Relaxed crystal structures

Li2AgBi (F-43m), relaxed in r2SCAN+rVV10:
{"group": "F-43m", "cell": {"a": 6.754}, "sites": [["Li", "4a", 0, 0, 0], ["Li", "4c", 0.25, 0.25, 0.25], ["Ag", "4b", 0.5, 0.5, 0.5], ["Bi", "4d", 0.75, 0.75, 0.75]]}

LiPd2Bi (Fm-3m), relaxed in r2SCAN+rVV10:
{"group": "Fm-3m", "cell": {"a": 6.463}, "sites": [["Li", "4a", 0, 0, 0], ["Pd", "8c", 0.25, 0.25, 0.25], ["Bi", "4b", 0.5, 0.5, 0.5]]}

Pd2PbBi (Cm), relaxed in r2SCAN+rVV10:
{"group": "Cm", "cell": {"a": 7.218, "b": 8.679, "c": 5.596, "beta": 108.4}, "sites": [["Pd", "2a", 0, 0, 0], ["Pd", "2a", 0.4085, 0, 0.9888], ["Pd", "4b", 0.0466, 0.2565, 0.3389], ["Pb", "2a", 0.3188, 0, 0.4582], ["Pb", "2a", 0.8335, 0, 0.4552], ["Bi", "4b", 0.1811, 0.2757, 0.8914]]}

RbTl2Bi (Fm-3m), relaxed in r2SCAN+rVV10:
{"group": "Fm-3m", "cell": {"a": 8.12}, "sites": [["Rb", "4a", 0, 0, 0], ["Tl", "8c", 0.25, 0.25, 0.25], ["Bi", "4b", 0.5, 0.5, 0.5]]}

LiRh2Bi (Fm-3m), relaxed in r2SCAN+rVV10:
{"group": "Fm-3m", "cell": {"a": 6.266}, "sites": [["Li", "4a", 0, 0, 0], ["Rh", "8c", 0.25, 0.25, 0.25], ["Bi", "4b", 0.5, 0.5, 0.5]]}

CsLi2Bi (Pmmn), relaxed in r2SCAN+rVV10:
{"group": "Pmmn", "origin": 2, "cell": {"a": 4.889, "b": 7.581, "c": 7.108}, "sites": [["Cs", "2a", 0.25, 0.25, 0.1023], ["Li", "4e", 0.25, 0.0622, 0.5813], ["Bi", "2b", 0.25, 0.75, 0.3539]]}

Pd2AgBi (Fm-3m), relaxed in r2SCAN+rVV10:
{"group": "Fm-3m", "cell": {"a": 6.587}, "sites": [["Pd", "8c", 0.25, 0.25, 0.25], ["Ag", "4a", 0, 0, 0], ["Bi", "4b", 0.5, 0.5, 0.5]]}

Na2TlBi (Pmmn), relaxed in r2SCAN+rVV10:
{"group": "Pmmn", "origin": 2, "cell": {"a": 5.31, "b": 7.555, "c": 5.487}, "sites": [["Tl", "2a", 0.25, 0.25, 0.3131], ["Bi", "2b", 0.25, 0.75, 0.2902], ["Na", "4e", 0.25, -0.0025, 0.7933]]}
